Relaxed surfaces of GeTeBi22In24 (P-4m2)

Miller indices refer to the conventional cell with roughly a = 9.4 Å, c = 20.0 Å. A slab's termination, or an adsorbate's site, needn't be the most stable one. Unless it was free, the lattice is the bulk crystal's, which may come from another functional.

A (100) slab (22 Bi, 1 Ge, 24 In and 1 Te atoms), relaxed in r2SCAN with the first 24 atoms held:
48
Lattice="9.5154 0 0 0 20.1676 0 0 0 21.6335" pbc="T T F"
Bi 2.326 3.298 9.594
Bi 7.189 3.298 9.594
In 0 8.375 9.633
In 4.758 8.399 9.607
Bi 2.371 10.084 9.616
Bi 7.144 10.084 9.616
In 0 15.193 9.572
In 4.758 15.156 9.619
In 4.758 1.7 9.695
Bi 2.394 16.87 9.661
Bi 7.121 16.87 9.661
In 0 1.517 9.823
Ge 0 0 11.988
In 2.416 4.975 11.988
In 7.1 4.975 11.988
Bi 0 6.643 11.988
Bi 4.758 6.711 11.988
In 2.355 11.793 11.988
In 7.16 11.793 11.988
Bi 0 13.524 11.988
Bi 4.758 13.454 11.988
In 2.165 18.65 11.988
In 7.35 18.65 11.988
Bi 4.758 20.054 11.988
Bi 0 0.524 6.987
Bi 0 7.039 7
Bi 4.758 7.022 6.999
Bi 0 13.793 6.978
Bi 4.758 13.802 7.002
Te 4.758 0.156 7.195
In 2.374 5.594 7.832
In 7.141 5.594 7.832
In 2.373 12.362 7.831
In 7.142 12.362 7.831
In 2.231 19.032 7.81
In 7.284 19.032 7.81
In 0 2.059 13.62
In 4.758 2.219 13.729
In 0 8.955 13.728
In 4.758 15.795 13.699
In 4.758 9.003 13.757
In 0 15.785 13.796
Bi 2.324 3.568 14.562
Bi 7.192 3.568 14.562
Bi 2.361 10.413 14.59
Bi 7.154 10.413 14.59
Bi 2.385 17.208 14.566
Bi 7.13 17.208 14.566

A (100) slab (22 Bi, 1 Ge, 24 In and 1 Te atoms), relaxed in r2SCAN with the first 24 atoms held:
48
Lattice="9.5154 0 0 0 20.1676 0 0 0 21.6335" pbc="T T F"
Bi 0 0.524 5.737
Bi 4.758 7.022 5.749
Bi 0 13.793 5.728
Bi 0 7.039 5.75
Bi 4.758 13.802 5.752
Te 4.758 0.156 5.945
In 2.374 5.594 6.582
In 7.141 5.594 6.582
In 2.373 12.362 6.581
In 7.142 12.362 6.581
In 2.231 19.032 6.56
In 7.284 19.032 6.56
Bi 2.326 3.298 8.344
Bi 7.189 3.298 8.344
In 0 15.193 8.322
In 4.758 1.7 8.445
In 0 8.375 8.383
In 4.758 8.399 8.357
Bi 2.371 10.084 8.366
Bi 7.144 10.084 8.366
In 4.758 15.156 8.369
Bi 2.394 16.87 8.411
Bi 7.121 16.87 8.411
In 0 1.517 8.573
Bi 0 6.634 10.729
Bi 4.758 6.669 10.723
Bi 0 13.484 10.706
Bi 4.758 20.097 10.736
Ge 0 20.153 10.715
In 2.396 4.906 10.839
In 7.12 4.906 10.839
In 2.373 11.734 10.812
In 7.143 11.734 10.812
Bi 4.758 13.478 10.76
In 2.179 18.637 10.829
In 7.337 18.637 10.829
In 0 2.003 12.396
In 4.758 2.207 12.541
In 0 8.91 12.514
In 4.758 8.93 12.526
In 0 15.727 12.532
In 4.758 15.794 12.501
Bi 2.305 3.517 13.404
Bi 7.21 3.517 13.404
Bi 2.371 10.351 13.398
Bi 7.144 10.351 13.398
Bi 2.363 17.17 13.378
Bi 7.152 17.17 13.378

A (100) slab with H added as an adsorbate (22 Bi, 1 Ge, 1 H, 24 In and 1 Te atoms), relaxed in r2SCAN with the first 24 atoms held:
49
Lattice="9.5154 0 0 0 20.1676 0 0 0 21.6335" pbc="T T F"
Bi 2.324 3.568 5.821
Bi 7.192 3.568 5.821
Bi 2.361 10.413 5.794
Bi 7.154 10.413 5.794
Bi 2.385 17.208 5.818
Bi 7.13 17.208 5.818
In 4.758 9.003 6.626
In 0 15.785 6.587
In 4.758 2.219 6.654
In 0 8.955 6.656
In 4.758 15.795 6.685
In 0 2.059 6.763
Ge 0 0 8.396
In 2.416 4.975 8.396
In 7.1 4.975 8.396
Bi 0 6.643 8.396
Bi 4.758 6.711 8.396
In 2.355 11.793 8.396
In 7.16 11.793 8.396
Bi 0 13.524 8.396
Bi 4.758 13.454 8.396
In 2.165 18.65 8.396
In 7.35 18.65 8.396
Bi 4.758 20.054 8.396
In 9.472 1.332 10.695
In 4.737 1.653 10.732
Bi 2.396 16.785 10.682
Bi 2.275 3.269 10.773
Bi 7.19 3.279 10.793
Bi 2.366 10.077 10.769
Bi 7.151 10.072 10.767
Bi 7.143 16.946 10.753
In 0.002 8.277 10.852
In 4.756 8.322 10.866
In 4.857 15.09 10.852
In 9.452 15.123 10.889
In 2.381 5.512 12.576
In 7.133 5.531 12.594
In 2.382 12.333 12.579
In 7.146 12.305 12.604
In 2.199 18.942 12.577
Te 4.7 0.102 13.139
In 7.178 18.588 13.158
Bi 9.43 0.323 13.439
Bi 0.006 6.96 13.467
Bi 4.749 6.967 13.461
Bi 0.001 13.743 13.478
Bi 4.769 13.753 13.462
H 6.837 17.654 14.59

A (100) slab with H added as an adsorbate (22 Bi, 1 Ge, 1 H, 24 In and 1 Te atoms), relaxed in r2SCAN with the first 24 atoms held:
49
Lattice="9.5154 0 0 0 20.1676 0 0 0 21.6335" pbc="T T F"
Bi 2.324 3.568 5.821
Bi 7.192 3.568 5.821
Bi 2.361 10.413 5.794
Bi 7.154 10.413 5.794
Bi 2.385 17.208 5.818
Bi 7.13 17.208 5.818
In 4.758 9.003 6.626
In 0 15.785 6.587
In 4.758 2.219 6.654
In 0 8.955 6.656
In 4.758 15.795 6.685
In 0 2.059 6.763
Ge 0 0 8.396
In 2.416 4.975 8.396
In 7.1 4.975 8.396
Bi 0 6.643 8.396
Bi 4.758 6.711 8.396
In 2.355 11.793 8.396
In 7.16 11.793 8.396
Bi 0 13.524 8.396
Bi 4.758 13.454 8.396
In 2.165 18.65 8.396
In 7.35 18.65 8.396
Bi 4.758 20.054 8.396
In 0 1.431 10.641
Bi 2.395 16.704 10.612
Bi 7.133 16.714 10.63
In 4.756 1.708 10.691
Bi 2.307 3.323 10.823
Bi 7.206 3.321 10.823
In 4.824 8.39 10.828
In 9.445 8.352 10.808
Bi 2.366 10.091 10.783
Bi 7.148 10.215 10.819
In 4.772 14.923 10.951
In 0 14.978 10.972
In 2.239 18.854 12.481
In 7.277 18.867 12.5
In 2.379 5.621 12.584
In 7.127 5.598 12.61
In 2.368 12.291 12.693
Te 4.756 0.044 13.1
In 7.135 11.858 13.249
Bi 0.008 0.324 13.402
Bi 9.507 7.042 13.44
Bi 4.757 7.05 13.445
Bi 4.795 13.678 13.546
Bi 9.467 13.68 13.546
H 7.13 10.711 14.572

A (100) slab with Cl added as an adsorbate (22 Bi, 1 Cl, 1 Ge, 24 In and 1 Te atoms), relaxed in r2SCAN with the first 24 atoms held:
49
Lattice="9.5154 0 0 0 20.1676 0 0 0 21.6335" pbc="T T F"
Bi 2.324 3.568 5.821
Bi 7.192 3.568 5.821
Bi 2.361 10.413 5.794
Bi 7.154 10.413 5.794
Bi 2.385 17.208 5.818
Bi 7.13 17.208 5.818
In 4.758 9.003 6.626
In 0 15.785 6.587
In 4.758 2.219 6.654
In 0 8.955 6.656
In 4.758 15.795 6.685
In 0 2.059 6.763
Ge 0 0 8.396
In 2.416 4.975 8.396
In 7.1 4.975 8.396
Bi 0 6.643 8.396
Bi 4.758 6.711 8.396
In 2.355 11.793 8.396
In 7.16 11.793 8.396
Bi 0 13.524 8.396
Bi 4.758 13.454 8.396
In 2.165 18.65 8.396
In 7.35 18.65 8.396
Bi 4.758 20.054 8.396
In 0.022 1.341 10.695
In 4.767 1.656 10.731
Bi 7.123 16.781 10.677
Bi 2.374 16.883 10.696
Bi 2.314 3.282 10.794
Bi 7.226 3.277 10.78
In 9.514 8.293 10.844
Bi 2.369 10.088 10.777
Bi 7.148 10.091 10.777
In 4.761 8.329 10.864
In 0.045 15.093 10.91
In 4.688 15.064 10.873
In 2.378 5.538 12.59
In 7.141 5.527 12.578
In 2.375 12.321 12.626
In 7.127 12.336 12.61
In 7.285 18.936 12.574
In 2.284 18.649 12.991
Te 4.787 0.091 13.143
Bi 0.036 0.343 13.458
Bi 4.764 6.969 13.458
Bi 9.512 6.98 13.462
Bi -0.001 13.747 13.509
Bi 4.746 13.778 13.497
Cl 2.634 17.188 14.883

A (100) slab with Cl added as an adsorbate (22 Bi, 1 Cl, 1 Ge, 24 In and 1 Te atoms), relaxed in r2SCAN with the first 24 atoms held:
49
Lattice="9.5154 0 0 0 20.1676 0 0 0 21.6335" pbc="T T F"
Bi 0 0.524 5.737
Bi 4.758 7.022 5.749
Bi 0 13.793 5.728
Bi 0 7.039 5.75
Bi 4.758 13.802 5.752
Te 4.758 0.156 5.945
In 2.374 5.594 6.582
In 7.141 5.594 6.582
In 2.373 12.362 6.581
In 7.142 12.362 6.581
In 2.231 19.032 6.56
In 7.284 19.032 6.56
Bi 2.326 3.298 8.344
Bi 7.189 3.298 8.344
In 0 15.193 8.322
In 4.758 1.7 8.445
In 0 8.375 8.383
In 4.758 8.399 8.357
Bi 2.371 10.084 8.366
Bi 7.144 10.084 8.366
In 4.758 15.156 8.369
Bi 2.394 16.87 8.411
Bi 7.121 16.87 8.411
In 0 1.517 8.573
Ge 0 0.011 10.734
Bi 0 6.658 10.747
Bi 4.758 6.77 10.739
Bi 0 13.445 10.676
Bi 4.758 13.447 10.745
In 2.443 4.938 10.819
In 7.072 4.938 10.819
In 2.176 18.616 10.841
In 7.34 18.616 10.841
Bi 4.758 20.119 10.753
In 2.376 11.655 10.865
In 7.139 11.655 10.865
In 0 2.045 12.4
In 0 15.668 12.511
In 4.758 15.755 12.486
In 4.758 2.245 12.551
In 0 8.914 12.585
In 4.758 8.607 13.009
Bi 2.307 3.581 13.398
Bi 7.208 3.581 13.398
Bi 2.389 10.342 13.448
Bi 7.126 10.342 13.448
Bi 2.356 17.139 13.372
Bi 7.16 17.139 13.372
Cl 4.758 6.938 14.776

A (100) slab (22 Bi, 1 Ge, 24 In and 1 Te atoms), relaxed in r2SCAN with the first 24 atoms held:
48
Lattice="9.5154 0 0 0 20.1676 0 0 0 21.6335" pbc="T T F"
Bi 2.324 3.568 5.821
Bi 7.192 3.568 5.821
Bi 2.361 10.413 5.794
Bi 7.154 10.413 5.794
Bi 2.385 17.208 5.818
Bi 7.13 17.208 5.818
In 4.758 9.003 6.626
In 0 15.785 6.587
In 4.758 2.219 6.654
In 0 8.955 6.656
In 4.758 15.795 6.685
In 0 2.059 6.763
Ge 0 0 8.396
In 2.416 4.975 8.396
In 7.1 4.975 8.396
Bi 0 6.643 8.396
Bi 4.758 6.711 8.396
In 2.355 11.793 8.396
In 7.16 11.793 8.396
Bi 0 13.524 8.396
Bi 4.758 13.454 8.396
In 2.165 18.65 8.396
In 7.35 18.65 8.396
Bi 4.758 20.054 8.396
In 0.01 1.434 10.638
In 4.758 1.729 10.677
Bi 2.383 16.738 10.662
Bi 7.125 16.734 10.651
Bi 2.307 3.316 10.824
Bi 7.215 3.301 10.818
In -0.001 8.3 10.838
Bi 2.368 10.055 10.753
Bi 7.145 10.053 10.751
In 4.756 8.333 10.859
In 4.753 14.992 10.913
In 9.514 15.033 10.94
In 2.255 18.911 12.513
In 7.243 18.896 12.513
In 2.368 5.578 12.622
In 7.141 5.561 12.608
In 2.368 12.246 12.629
In 7.133 12.244 12.628
Te 4.749 0.098 13.134
Bi 9.503 0.337 13.414
Bi 4.762 6.987 13.47
Bi 9.506 7.01 13.476
Bi 4.752 13.67 13.516
Bi 9.507 13.662 13.526
